Relaxed surfaces of BaTiO3 (P63/mmc)

Miller indices refer to the conventional cell with roughly a = 5.7 Å, c = 14.0 Å. A slab's termination, or an adsorbate's site, needn't be the most stable one. Unless it was free, the lattice is the bulk crystal's, which may come from another functional.

A (11-26) slab (30 Ba, 90 O and 30 Ti atoms), relaxed in r2SCAN with the first 50 atoms held:
150
Lattice="9.9191 0 0 0 22.1334 0 0 0 24.8263" pbc="T T F"
Ti 1.653 0.824 9.5
O 7.528 9.813 9.456
Ti 3.306 11.891 9.5
O 7.351 20.88 9.456
Ba 8.266 1.322 10.113
Ba 6.613 12.389 10.113
O 1.639 5.108 10.232
O 3.321 16.175 10.232
O 3.321 1.467 10.291
Ba 4.96 8.821 10.261
O 9.742 8.821 10.261
O 1.639 12.534 10.291
Ba 0 19.887 10.261
O 5.137 19.887 10.261
Ba 6.613 5.253 10.41
Ba 8.266 16.319 10.41
Ti 3.306 5.751 11.023
Ti 1.653 16.817 11.023
O 4.14 3.987 11.142
O 9.1 4.006 11.127
O 7.528 7.829 11.067
O 0.819 15.054 11.142
O 5.779 15.073 11.127
O 7.351 18.895 11.067
O 0.819 0.346 11.202
O 5.779 0.365 11.186
Ti 4.96 2.176 11.164
O 4.14 11.413 11.202
O 9.1 11.432 11.186
Ti 0 13.243 11.164
O 2.569 7.59 11.261
Ti 8.266 9.668 11.305
O 2.391 18.657 11.261
Ti 6.613 20.735 11.305
Ba 1.653 10.166 11.918
Ba 3.306 21.233 11.918
O 6.598 2.885 12.037
O 8.28 13.952 12.037
Ba 0 6.598 12.067
O 4.782 6.598 12.067
O 6.598 10.311 12.096
O 0.177 17.665 12.067
Ba 4.96 17.665 12.067
O 8.28 21.378 12.096
Ba 1.653 3.03 12.215
Ba 3.306 14.097 12.215
Ti 8.266 3.528 12.828
Ti 6.613 14.595 12.828
O 2.569 5.606 12.872
O 2.391 16.673 12.872
O 0.335 21.704 5.836
O 4.397 9.983 5.917
Ba 9.866 2.288 6.655
O 3.839 6.832 6.73
Ba 6.777 10.022 6.772
Ba 7.938 21.026 6.799
O 4.932 2.182 6.948
O 8.203 12.639 7.055
O 7.498 1.386 7.205
O 0.83 19.126 7.222
Ti 3.505 10.57 7.278
O 9.37 15.787 7.26
Ti 1.242 21.378 7.301
O 2.165 0.879 7.505
O 5.84 4.696 7.524
O 0.851 4.602 7.647
O 9.152 8.627 7.588
O 2.473 12.101 7.57
O 5.728 19.643 7.62
Ti 6.384 2.82 7.672
Ti 5.167 6.387 7.711
O 4.045 15.881 7.729
Ti 9.781 17.648 7.723
Ti 8.293 14.232 7.793
O 6.507 7.628 8.203
Ba 1.892 14.614 8.234
Ba 3.195 3.602 8.288
Ba 1.659 7.234 8.313
O 4.864 11.062 8.411
O 8.294 18.36 8.367
Ba 4.801 22.104 8.425
O 8.307 3.623 8.482
Ba 0.06 10.968 8.476
O 6.708 14.728 8.497
O 9.894 21.944 8.466
Ba 3.321 18.529 8.588
O 2.617 9.761 8.751
Ti 8.331 8.002 9.049
O 2.38 21.035 9.055
Ti 9.783 4.458 9.158
Ti 4.983 15.577 9.154
O 0.811 17.211 9.228
Ti 6.495 19.088 9.151
O 0.822 2.431 9.304
O 4.224 6.201 9.337
O 9.068 6.25 9.293
O 5.813 2.483 9.442
O 4.058 13.529 9.434
O 9.179 13.691 9.361
O 5.76 17.285 9.378
O 4.106 1.869 12.886
O 5.862 12.957 12.894
O 9.097 1.921 13.023
O 4.159 9.2 12.951
O 0.74 12.794 12.967
O 0.851 20.236 13.035
O 5.695 20.285 12.991
O 9.108 9.275 13.1
Ti 3.425 7.397 13.177
Ti 4.937 10.908 13.174
Ti 0.136 22.028 13.17
O 7.539 5.451 13.272
Ti 1.588 18.484 13.278
O 7.303 16.73 13.582
Ba 6.598 7.957 13.74
O 1.612 0.73 13.846
O 3.211 11.758 13.831
Ba 5.118 4.381 13.903
O 0.025 4.542 13.861
O 5.057 15.426 13.915
Ba 9.859 15.519 13.852
Ba 6.724 0.751 14.039
O 1.625 8.126 13.961
Ba 8.26 19.252 14.017
Ba 8.028 11.873 14.094
O 3.413 18.858 14.125
Ti 1.626 12.254 14.534
Ti 0.138 8.837 14.605
O 5.875 10.605 14.599
Ti 4.752 20.099 14.617
Ti 3.536 1.533 14.656
O 4.191 6.843 14.708
O 0.767 17.859 14.74
O 9.068 21.884 14.682
O 7.754 3.474 14.823
O 7.447 14.386 14.757
O 4.079 21.791 14.804
Ti 8.678 5.109 15.027
O 2.421 2.967 15.123
O 9.09 7.356 15.105
O 0.549 10.698 15.068
Ti 6.415 15.917 15.05
O 1.717 13.846 15.273
O 4.987 2.17 15.38
Ba 1.982 5.46 15.529
Ba 3.143 16.465 15.556
O 6.079 19.654 15.598
Ba 0.053 2.065 15.672
O 5.521 16.503 16.412
O 9.585 4.781 16.492

A (11-26) slab (30 Ba, 90 O and 30 Ti atoms), relaxed in r2SCAN with the first 36 atoms held:
150
Lattice="9.9191 0 0 0 22.1334 0 0 0 24.8263" pbc="T T F"
O 0.335 21.704 5.835
O 4.397 9.983 5.916
Ba 9.866 2.288 6.655
O 3.839 6.832 6.73
Ba 6.777 10.022 6.771
Ba 7.938 21.026 6.798
O 4.932 2.182 6.947
O 8.203 12.639 7.054
O 7.498 1.386 7.204
O 0.83 19.126 7.221
Ti 3.505 10.57 7.277
O 9.37 15.787 7.26
Ti 1.242 21.378 7.3
O 2.165 0.879 7.504
O 5.84 4.696 7.523
O 0.851 4.602 7.646
O 9.152 8.627 7.588
O 2.473 12.101 7.569
O 5.728 19.643 7.62
Ti 6.384 2.82 7.671
Ti 5.167 6.387 7.71
O 4.045 15.881 7.728
Ti 9.781 17.648 7.722
Ti 8.293 14.232 7.793
O 6.507 7.628 8.202
Ba 1.892 14.614 8.233
Ba 3.195 3.602 8.287
Ba 1.659 7.234 8.312
O 4.864 11.062 8.411
O 8.294 18.36 8.366
Ba 4.801 22.104 8.425
O 8.307 3.623 8.481
Ba 0.06 10.968 8.476
O 6.708 14.728 8.496
O 9.894 21.944 8.466
Ba 3.321 18.529 8.587
O 2.595 9.615 8.592
Ti 8.327 7.931 8.981
Ti 9.802 4.389 9.132
Ti 4.997 15.584 9.132
Ti 6.463 19.099 9.139
O 2.377 21.016 9.062
O 0.817 17.209 9.235
O 4.237 6.173 9.324
O 9.083 6.232 9.264
O 9.191 13.721 9.344
O 0.788 2.439 9.361
O 7.513 9.965 9.361
O 5.78 17.284 9.411
Ti 1.642 0.765 9.522
O 5.869 2.445 9.451
Ti 3.39 12.056 9.479
O 4.179 13.667 9.509
O 7.339 20.871 9.485
Ba 6.604 12.42 10.073
Ba 8.278 1.315 10.18
O 3.316 1.401 10.19
O 1.69 5.065 10.224
Ba 4.937 8.802 10.221
O 9.724 8.834 10.203
O 1.658 12.473 10.213
O 3.355 16.122 10.29
O 5.11 19.822 10.279
Ba 6.646 5.201 10.409
Ba 0 19.845 10.431
Ba 8.274 16.38 10.515
Ti 3.233 5.747 11.007
O 7.485 7.877 10.976
O 4.019 11.299 10.989
O 0.88 0.236 11.127
O 4.203 3.945 11.067
O 2.581 7.516 11.127
Ti 8.163 9.656 11.089
O 9.103 11.462 11.094
Ti 0.021 13.242 11.133
Ti 4.954 2.145 11.153
O 9.059 4.064 11.178
O 0.848 14.938 11.22
Ti 1.816 16.823 11.199
O 7.383 18.897 11.178
O 5.731 0.376 11.266
O 5.972 15.137 11.288
O 2.47 18.564 11.294
Ti 6.74 20.64 11.366
Ba 1.726 10.032 11.692
Ba 0.033 6.581 11.886
Ba 3.277 21.231 11.908
O 6.623 10.293 12.021
O 6.623 2.927 12.142
Ba 1.633 2.989 12.137
O 4.869 6.61 12.053
O 8.315 13.954 12.059
O 0.243 17.57 12.13
Ba 5.021 17.628 12.109
O 8.249 21.371 12.144
Ba 3.335 14.006 12.172
O 5.764 12.721 12.728
Ti 8.284 3.561 12.795
Ti 6.553 14.308 12.801
O 4.051 1.905 12.869
O 2.661 5.554 12.868
O 4.19 9.15 12.864
O 0.776 12.673 12.948
O 2.44 16.479 12.948
O 9.131 1.889 12.965
O 9.135 9.23 13.017
O 0.813 20.194 13.114
O 5.732 20.248 13.051
O 7.592 5.464 13.213
Ti 3.528 7.362 13.176
Ti 4.977 10.842 13.166
Ti 0.105 22.062 13.233
Ti 1.564 18.477 13.397
Ba 6.69 7.937 13.677
O 1.6 0.724 13.82
O 0.093 4.571 13.814
O 1.68 8.062 13.831
O 3.271 11.676 13.764
O 5.162 15.348 13.846
Ba 5.159 4.387 13.882
Ba 8.164 11.714 13.939
Ba 9.841 15.443 13.884
Ba 6.69 0.785 14.007
O 7.431 16.951 14.097
O 3.392 18.828 14.121
Ba 8.251 19.319 14.425
Ti 0.189 8.787 14.477
Ti 1.673 12.152 14.475
Ti 3.516 1.552 14.642
O 5.916 10.523 14.565
O 7.459 14.244 14.632
Ti 4.716 20.108 14.627
O 4.256 6.858 14.713
O 4.026 21.796 14.741
O 9.069 21.928 14.743
O 7.809 3.523 14.801
O 0.803 17.824 14.839
Ti 8.757 5.169 14.971
O 9.134 7.309 15.031
O 0.589 10.608 15.025
O 2.396 2.95 15.147
Ti 6.466 15.782 15.091
O 1.769 13.743 15.239
O 4.98 2.17 15.36
Ba 2.024 5.467 15.505
Ba 3.179 16.264 15.57
Ba 0.026 2.151 15.701
O 5.968 19.76 15.738
O 9.64 4.8 16.451
O 5.488 16.226 16.466

A (11-26) slab with H2O added as an adsorbate (30 Ba, 2 H, 91 O and 30 Ti atoms), relaxed in r2SCAN with the first 36 atoms held:
153
Lattice="9.9191 0 0 0 22.1334 0 0 0 24.8263" pbc="T T F"
O 0.335 21.704 5.835
O 4.397 9.983 5.916
Ba 9.866 2.288 6.655
O 3.839 6.832 6.73
Ba 6.777 10.022 6.771
Ba 7.938 21.026 6.798
O 4.932 2.182 6.947
O 8.203 12.639 7.054
O 7.498 1.386 7.204
O 0.83 19.126 7.221
Ti 3.505 10.57 7.277
O 9.37 15.787 7.26
Ti 1.242 21.378 7.3
O 2.165 0.879 7.504
O 5.84 4.696 7.523
O 0.851 4.602 7.646
O 9.152 8.627 7.588
O 2.473 12.101 7.569
O 5.728 19.643 7.62
Ti 6.384 2.82 7.671
Ti 5.167 6.387 7.71
O 4.045 15.881 7.728
Ti 9.781 17.648 7.722
Ti 8.293 14.232 7.793
O 6.507 7.628 8.202
Ba 1.892 14.614 8.233
Ba 3.195 3.602 8.287
Ba 1.659 7.234 8.312
O 4.864 11.062 8.411
O 8.294 18.36 8.366
Ba 4.801 22.104 8.425
O 8.307 3.623 8.481
Ba 0.06 10.968 8.476
O 6.708 14.728 8.496
O 9.894 21.944 8.466
Ba 3.321 18.529 8.587
O 2.599 9.612 8.6
Ti 8.326 7.937 8.981
Ti 9.803 4.389 9.131
Ti 5.005 15.574 9.125
Ti 6.47 19.091 9.133
O 2.386 21.018 9.06
O 0.798 17.195 9.228
O 4.238 6.165 9.323
O 9.08 6.234 9.266
O 0.787 2.443 9.35
O 5.871 2.44 9.448
O 7.513 9.974 9.364
O 9.192 13.738 9.351
O 5.789 17.286 9.405
Ti 1.642 0.776 9.512
Ti 3.393 12.062 9.485
O 4.179 13.679 9.514
O 7.356 20.845 9.484
Ba 6.6 12.45 10.127
Ba 8.284 1.327 10.173
O 3.32 1.411 10.176
O 1.693 5.057 10.221
Ba 4.938 8.814 10.218
O 9.718 8.836 10.201
O 1.675 12.461 10.217
O 3.366 16.131 10.286
O 5.127 19.818 10.305
Ba 6.646 5.201 10.399
Ba 0.004 19.837 10.4
Ba 8.313 16.344 10.494
Ti 3.233 5.744 11.006
O 7.469 7.89 10.974
O 4.041 11.323 11.006
O 0.899 0.247 11.118
Ti 4.95 2.142 11.145
O 4.211 3.932 11.071
O 2.576 7.509 11.123
Ti 8.155 9.661 11.091
O 9.108 11.475 11.102
O 9.072 4.048 11.166
Ti 0.015 13.248 11.186
O 0.906 14.929 11.213
Ti 1.823 16.759 11.216
O 2.389 18.557 11.227
O 7.399 18.888 11.239
O 5.727 0.359 11.252
O 5.976 15.116 11.29
Ti 6.776 20.652 11.367
Ba 1.728 10.023 11.664
Ba 0.03 6.568 11.87
Ba 3.258 21.234 11.865
O 4.865 6.611 12.042
O 6.624 10.333 12.022
Ba 4.967 17.635 12.019
O 6.634 2.918 12.127
Ba 1.638 2.973 12.146
O 8.357 14.004 12.066
O 8.273 21.434 12.081
Ba 3.356 13.979 12.209
O 0.218 17.515 12.206
Ti 8.292 3.578 12.786
O 5.756 12.803 12.849
O 4.055 1.868 12.868
O 2.672 5.536 12.86
O 4.185 9.153 12.86
Ti 6.613 14.385 12.857
O 2.521 16.509 12.927
O 9.141 1.889 12.988
O 9.119 9.184 12.995
O 0.8 12.647 12.958
O 0.725 20.192 13.052
O 7.598 5.441 13.173
Ti 3.523 7.369 13.168
Ti 4.98 10.855 13.186
O 5.899 20.326 13.163
Ti 0.083 22.049 13.228
Ti 1.535 18.501 13.309
Ba 6.677 7.93 13.669
O 1.602 0.671 13.826
O 0.094 4.565 13.804
O 1.664 8.004 13.818
O 3.29 11.651 13.799
O 3.37 19.084 13.843
Ba 5.166 4.403 13.851
O 5.685 15.779 13.852
Ba 6.706 0.84 13.961
Ba 8.157 11.703 13.974
Ba 0.149 15.439 14.214
Ba 8.299 19.215 14.445
Ti 0.159 8.712 14.452
Ti 1.632 11.992 14.489
O 5.926 10.483 14.568
O 7.586 14.164 14.636
Ti 4.692 20.149 14.56
Ti 3.535 1.557 14.661
O 4.254 6.858 14.701
O 9.03 21.871 14.734
O 7.803 3.528 14.801
O 1.01 17.934 14.872
O 4.095 21.839 14.903
Ti 8.768 5.155 14.981
O 9.087 7.251 15.024
O 0.553 10.482 15.029
O 2.377 2.922 15.151
O 8.067 16.866 15.231
O 4.988 2.236 15.341
Ti 6.756 15.667 15.4
Ba 2.046 5.443 15.497
O 1.561 13.422 15.456
Ba 0.016 2.127 15.695
O 5.477 19.189 15.768
Ba 3.668 17.196 15.915
O 9.666 4.768 16.444
H 2.447 14.241 16.577
O 5.603 15.761 16.711
O 2.908 14.936 17.113
H 3.853 14.709 17.158

A (11-26) slab with H2O added as an adsorbate (30 Ba, 2 H, 91 O and 30 Ti atoms), relaxed in r2SCAN with the first 36 atoms held:
153
Lattice="9.9191 0 0 0 22.1334 0 0 0 24.8263" pbc="T T F"
O 0.335 21.704 5.835
O 4.397 9.983 5.916
Ba 9.866 2.288 6.655
O 3.839 6.832 6.73
Ba 6.777 10.022 6.771
Ba 7.938 21.026 6.798
O 4.932 2.182 6.947
O 8.203 12.639 7.054
O 7.498 1.386 7.204
O 0.83 19.126 7.221
Ti 3.505 10.57 7.277
O 9.37 15.787 7.26
Ti 1.242 21.378 7.3
O 2.165 0.879 7.504
O 5.84 4.696 7.523
O 0.851 4.602 7.646
O 9.152 8.627 7.588
O 2.473 12.101 7.569
O 5.728 19.643 7.62
Ti 6.384 2.82 7.671
Ti 5.167 6.387 7.71
O 4.045 15.881 7.728
Ti 9.781 17.648 7.722
Ti 8.293 14.232 7.793
O 6.507 7.628 8.202
Ba 1.892 14.614 8.233
Ba 3.195 3.602 8.287
Ba 1.659 7.234 8.312
O 4.864 11.062 8.411
O 8.294 18.36 8.366
Ba 4.801 22.104 8.425
O 8.307 3.623 8.481
Ba 0.06 10.968 8.476
O 6.708 14.728 8.496
O 9.894 21.944 8.466
Ba 3.321 18.529 8.587
O 2.595 9.615 8.591
Ti 8.328 7.932 8.982
Ti 9.804 4.388 9.134
Ti 4.997 15.584 9.132
Ti 6.463 19.098 9.141
O 2.377 21.017 9.066
O 0.817 17.209 9.233
O 4.239 6.164 9.324
O 9.084 6.231 9.267
O 9.19 13.72 9.343
O 0.788 2.439 9.358
O 7.513 9.965 9.36
O 5.779 17.285 9.409
Ti 1.642 0.765 9.526
O 5.868 2.44 9.454
Ti 3.389 12.057 9.477
O 4.178 13.669 9.508
O 7.336 20.877 9.486
Ba 6.604 12.42 10.072
Ba 8.284 1.32 10.189
O 3.317 1.399 10.2
O 1.693 5.058 10.229
Ba 4.935 8.804 10.218
O 9.721 8.834 10.204
O 1.657 12.473 10.212
O 3.355 16.124 10.288
O 5.107 19.822 10.277
Ba 6.65 5.207 10.414
Ba 9.915 19.843 10.431
Ba 8.273 16.379 10.512
Ti 3.234 5.761 11.009
O 7.482 7.877 10.975
O 4.018 11.302 10.988
O 0.874 0.239 11.128
Ti 4.96 2.156 11.145
O 4.207 3.932 11.075
O 2.572 7.515 11.105
Ti 8.159 9.654 11.089
O 9.102 11.463 11.092
Ti 0.017 13.24 11.133
O 9.061 4.055 11.182
O 0.848 14.939 11.215
Ti 1.814 16.817 11.2
O 7.382 18.899 11.168
O 5.732 0.37 11.276
O 5.971 15.137 11.284
O 2.466 18.564 11.298
Ti 6.736 20.646 11.365
Ba 1.721 10.036 11.686
Ba 0.035 6.578 11.892
Ba 3.274 21.216 11.896
O 4.861 6.613 12.047
O 6.619 10.296 12.015
O 6.625 2.922 12.148
Ba 1.632 2.999 12.144
O 8.313 13.954 12.056
O 0.24 17.567 12.127
Ba 5.022 17.624 12.105
Ba 3.332 14.003 12.17
O 8.246 21.377 12.151
O 5.762 12.722 12.726
Ti 8.284 3.575 12.807
O 4.18 9.158 12.845
Ti 6.55 14.309 12.799
O 4.069 1.9 12.894
O 2.665 5.566 12.876
O 0.772 12.676 12.948
O 2.435 16.471 12.944
O 9.133 1.889 12.988
O 9.126 9.236 13.017
O 5.733 20.233 13.047
O 0.799 20.188 13.114
O 7.601 5.46 13.196
Ti 3.509 7.371 13.184
Ti 4.968 10.841 13.16
Ti 0.088 22.06 13.234
Ti 1.555 18.475 13.394
Ba 6.68 7.936 13.672
O 1.61 0.692 13.821
O 0.097 4.563 13.816
O 1.671 8.081 13.814
O 3.266 11.678 13.763
O 5.16 15.349 13.843
Ba 5.16 4.414 13.881
Ba 8.157 11.714 13.939
Ba 9.837 15.441 13.882
Ba 6.668 0.793 14.009
O 7.427 16.95 14.082
O 3.388 18.81 14.123
Ba 8.246 19.313 14.432
Ti 0.181 8.789 14.475
Ti 1.667 12.151 14.475
Ti 3.462 1.51 14.606
O 5.91 10.516 14.558
O 7.456 14.246 14.63
Ti 4.715 20.089 14.62
O 4.265 6.908 14.704
O 4.014 21.771 14.712
O 9.057 21.927 14.744
O 7.799 3.549 14.821
O 0.792 17.818 14.834
Ti 8.794 5.189 14.982
O 9.12 7.308 15.026
O 0.579 10.608 15.026
O 2.362 2.907 15.084
Ti 6.464 15.786 15.084
O 1.762 13.739 15.242
O 4.909 2.117 15.468
Ba 2.135 5.413 15.614
Ba 3.175 16.263 15.565
Ba 0.002 2.155 15.696
O 5.969 19.761 15.737
H 4.612 3.282 16.385
O 9.667 4.799 16.459
O 5.488 16.232 16.459
O 4.413 4.227 16.759
H 5.117 4.424 17.382

A (11-26) slab with H2O added as an adsorbate (30 Ba, 2 H, 91 O and 30 Ti atoms), relaxed in r2SCAN with the first 36 atoms held:
153
Lattice="9.9191 0 0 0 22.1334 0 0 0 24.8263" pbc="T T F"
O 0.335 21.704 5.835
O 4.397 9.983 5.916
Ba 9.866 2.288 6.655
O 3.839 6.832 6.73
Ba 6.777 10.022 6.771
Ba 7.938 21.026 6.798
O 4.932 2.182 6.947
O 8.203 12.639 7.054
O 7.498 1.386 7.204
O 0.83 19.126 7.221
Ti 3.505 10.57 7.277
O 9.37 15.787 7.26
Ti 1.242 21.378 7.3
O 2.165 0.879 7.504
O 5.84 4.696 7.523
O 0.851 4.602 7.646
O 9.152 8.627 7.588
O 2.473 12.101 7.569
O 5.728 19.643 7.62
Ti 6.384 2.82 7.671
Ti 5.167 6.387 7.71
O 4.045 15.881 7.728
Ti 9.781 17.648 7.722
Ti 8.293 14.232 7.793
O 6.507 7.628 8.202
Ba 1.892 14.614 8.233
Ba 3.195 3.602 8.287
Ba 1.659 7.234 8.312
O 4.864 11.062 8.411
O 8.294 18.36 8.366
Ba 4.801 22.104 8.425
O 8.307 3.623 8.481
Ba 0.06 10.968 8.476
O 6.708 14.728 8.496
O 9.894 21.944 8.466
Ba 3.321 18.529 8.587
O 2.588 9.621 8.595
Ti 8.329 7.918 8.988
Ti 9.808 4.376 9.13
Ti 4.998 15.591 9.13
Ti 6.464 19.1 9.136
O 2.38 21.012 9.052
O 0.821 17.21 9.23
O 4.233 6.177 9.327
O 9.079 6.237 9.275
O 9.184 13.693 9.344
O 0.783 2.45 9.357
O 5.863 2.461 9.45
O 7.51 9.97 9.378
O 5.785 17.282 9.405
Ti 1.656 0.774 9.519
Ti 3.392 12.056 9.476
O 4.182 13.667 9.507
O 7.337 20.87 9.478
Ba 6.603 12.435 10.08
Ba 8.282 1.3 10.164
O 3.304 1.4 10.181
O 1.668 5.077 10.224
Ba 4.93 8.788 10.238
O 9.715 8.83 10.245
O 1.658 12.466 10.207
O 3.364 16.131 10.281
O 5.107 19.817 10.273
Ba 6.621 5.189 10.429
Ba 0 19.853 10.417
Ba 8.272 16.394 10.509
Ti 3.217 5.738 11.007
O 7.485 7.871 11.006
O 4.022 11.292 10.982
O 0.882 0.227 11.117
O 4.173 3.959 11.078
O 2.574 7.528 11.117
Ti 8.137 9.663 11.086
Ti 0.033 13.267 11.133
O 5.723 0.37 11.247
Ti 5.004 2.155 11.181
O 9.057 4.052 11.161
O 9.126 11.424 11.17
O 0.855 14.942 11.18
Ti 1.818 16.844 11.187
O 7.379 18.892 11.168
O 5.979 15.138 11.282
O 2.475 18.577 11.28
Ti 6.734 20.638 11.361
Ba 1.737 10.047 11.666
Ba 0.02 6.58 11.927
Ba 3.277 21.244 11.897
O 6.619 10.303 12.024
O 8.331 13.964 12.046
O 6.598 2.902 12.118
O 4.836 6.589 12.086
Ba 3.372 14.052 12.142
O 0.245 17.573 12.109
Ba 5.028 17.638 12.102
O 8.244 21.356 12.131
Ba 1.642 2.982 12.157
O 5.796 12.73 12.724
Ti 8.327 3.553 12.759
Ti 6.57 14.321 12.802
O 9.14 1.838 12.89
O 4.054 1.894 12.867
O 2.563 5.581 12.861
O 4.202 9.152 12.885
O 0.816 12.765 12.947
O 2.441 16.49 12.927
O 5.723 20.243 13.037
O 0.817 20.194 13.085
Ti 3.479 7.361 13.18
Ti 5 10.839 13.166
Ti 0.09 22.081 13.194
O 7.534 5.307 13.252
O 9.074 9.157 13.306
Ti 1.567 18.498 13.383
O 3.326 11.744 13.747
O 1.593 0.713 13.817
Ba 6.606 7.881 13.775
O 1.692 8.16 13.803
O 5.181 15.36 13.843
Ba 5.101 4.387 13.943
O 9.822 4.483 13.872
Ba 8.176 11.732 13.934
Ba 9.855 15.481 13.873
Ba 6.691 0.78 14.026
O 7.445 16.955 14.065
O 3.393 18.822 14.118
Ba 8.255 19.325 14.409
Ti 1.761 12.3 14.451
Ti 3.507 1.541 14.633
Ti 0.365 9.013 14.614
O 5.934 10.522 14.571
O 7.481 14.256 14.627
Ti 4.715 20.107 14.618
O 4.128 6.842 14.733
O 4.004 21.78 14.734
O 9.074 21.909 14.72
O 0.794 17.848 14.821
O 7.704 3.181 14.875
O 2.389 2.957 15.105
O 0.704 10.797 15.051
Ti 6.488 15.798 15.082
Ti 8.446 4.783 15.172
O 1.871 13.891 15.208
O 4.947 2.143 15.391
Ba 1.814 5.489 15.48
Ba 3.204 16.321 15.566
O 5.974 19.769 15.726
Ba 0.119 1.987 15.771
O 7.326 6.288 15.861
O 9.713 7.75 15.854
H 8.853 7.343 16.074
O 9.549 4.528 16.525
O 5.528 16.256 16.461
H 7.136 6.249 16.802

A (11-26) slab (30 Ba, 90 O and 30 Ti atoms), relaxed in r2SCAN with the first 36 atoms held:
150
Lattice="9.9191 0 0 0 22.1334 0 0 0 24.8263" pbc="T T F"
O 0.335 21.704 5.835
O 4.397 9.983 5.916
Ba 9.866 2.288 6.655
O 3.839 6.832 6.73
Ba 6.777 10.022 6.771
Ba 7.938 21.026 6.798
O 4.932 2.182 6.947
O 8.203 12.639 7.054
O 7.498 1.386 7.204
O 0.83 19.126 7.221
Ti 3.505 10.57 7.277
O 9.37 15.787 7.26
Ti 1.242 21.378 7.3
O 2.165 0.879 7.504
O 5.84 4.696 7.523
O 0.851 4.602 7.646
O 9.152 8.627 7.588
O 2.473 12.101 7.569
O 5.728 19.643 7.62
Ti 6.384 2.82 7.671
Ti 5.167 6.387 7.71
O 4.045 15.881 7.728
Ti 9.781 17.648 7.722
Ti 8.293 14.232 7.793
O 6.507 7.628 8.202
Ba 1.892 14.614 8.233
Ba 3.195 3.602 8.287
Ba 1.659 7.234 8.312
O 4.864 11.062 8.411
O 8.294 18.36 8.366
Ba 4.801 22.104 8.425
O 8.307 3.623 8.481
Ba 0.06 10.968 8.476
O 6.708 14.728 8.496
O 9.894 21.944 8.466
Ba 3.321 18.529 8.587
O 2.582 9.616 8.584
Ti 8.326 7.98 8.989
O 2.383 21.013 9.046
Ti 9.797 4.416 9.129
Ti 5.003 15.582 9.127
Ti 6.467 19.09 9.131
O 0.82 17.22 9.227
O 4.256 6.174 9.336
O 9.065 6.239 9.276
O 9.195 13.722 9.332
O 0.79 2.436 9.369
O 7.515 9.881 9.422
O 5.782 17.292 9.4
Ti 1.649 0.761 9.517
O 5.876 2.466 9.457
Ti 3.406 12.06 9.475
O 4.197 13.669 9.508
O 7.34 20.878 9.479
Ba 8.279 1.277 10.13
Ba 6.633 12.381 10.084
O 3.32 1.393 10.19
O 1.671 5.086 10.212
O 9.715 8.818 10.239
O 1.673 12.485 10.201
Ba 4.963 8.774 10.274
O 3.363 16.136 10.281
O 5.117 19.837 10.271
Ba 6.613 5.149 10.351
Ba 0.008 19.826 10.419
Ba 8.281 16.368 10.504
O 4.144 3.931 11.035
Ti 3.226 5.734 11.046
O 4.023 11.286 10.983
O 0.898 0.213 11.121
O 2.63 7.535 11.121
O 7.48 7.826 11.11
O 9.136 11.501 11.106
Ti 0.02 13.227 11.125
Ti 4.958 2.156 11.168
O 9.023 4.066 11.206
Ti 8.127 9.552 11.232
O 0.858 14.984 11.171
Ti 1.802 16.806 11.178
O 7.389 18.896 11.161
O 5.754 0.418 11.278
O 5.969 15.154 11.274
O 2.461 18.574 11.28
Ti 6.747 20.623 11.361
Ba 1.734 10.064 11.66
Ba 0.07 6.636 11.843
Ba 3.283 21.198 11.872
O 6.61 10.342 12.023
O 8.319 13.981 12.047
Ba 1.662 2.97 12.074
Ba 3.354 14.04 12.142
O 0.238 17.58 12.119
Ba 5.014 17.625 12.096
O 8.254 21.359 12.141
O 6.58 3.056 12.179
O 4.835 6.495 12.181
O 5.779 12.745 12.722
O 9.196 1.838 12.848
Ti 8.313 3.396 12.789
O 2.491 5.552 12.845
Ti 6.557 14.334 12.788
O 4.039 1.887 12.857
O 4.244 9.146 12.922
O 0.817 12.783 12.931
O 2.431 16.497 12.934
O 5.718 20.22 13.02
O 9.062 9.301 13.065
O 0.806 20.185 13.108
Ti 3.488 7.401 13.196
Ti 5.004 10.854 13.175
Ti 0.093 22.008 13.211
Ti 1.567 18.456 13.382
O 9.033 5 13.721
O 1.658 8.132 13.744
O 3.312 11.72 13.739
O 5.157 15.362 13.839
O 1.57 0.683 13.856
Ba 9.85 15.462 13.857
Ba 8.179 11.788 13.951
O 7.402 16.979 14.034
Ba 6.589 0.727 14.083
O 3.393 18.795 14.131
Ba 4.884 4.413 14.158
Ba 6.65 7.982 14.302
Ti 1.741 12.287 14.45
Ba 8.248 19.307 14.43
Ti 0.282 9.036 14.505
Ti 3.397 1.534 14.577
O 5.934 10.572 14.602
O 7.47 14.285 14.624
Ti 4.702 20.099 14.601
O 3.967 21.757 14.634
O 9.046 21.928 14.719
O 7.681 3.064 14.755
O 3.973 6.888 14.798
O 0.789 17.828 14.826
O 2.288 3.03 14.916
O 0.648 10.848 15.039
Ti 6.465 15.817 15.066
O 1.851 13.886 15.207
Ti 8.183 4.707 15.369
Ba 1.505 5.775 15.404
O 4.795 2.075 15.455
O 6.752 5.749 15.475
O 9.393 7.877 15.495
Ba 3.182 16.287 15.575
O 5.986 19.874 15.718
Ba 0.147 1.942 15.851
O 9.53 4.423 16.516
O 5.516 16.284 16.45
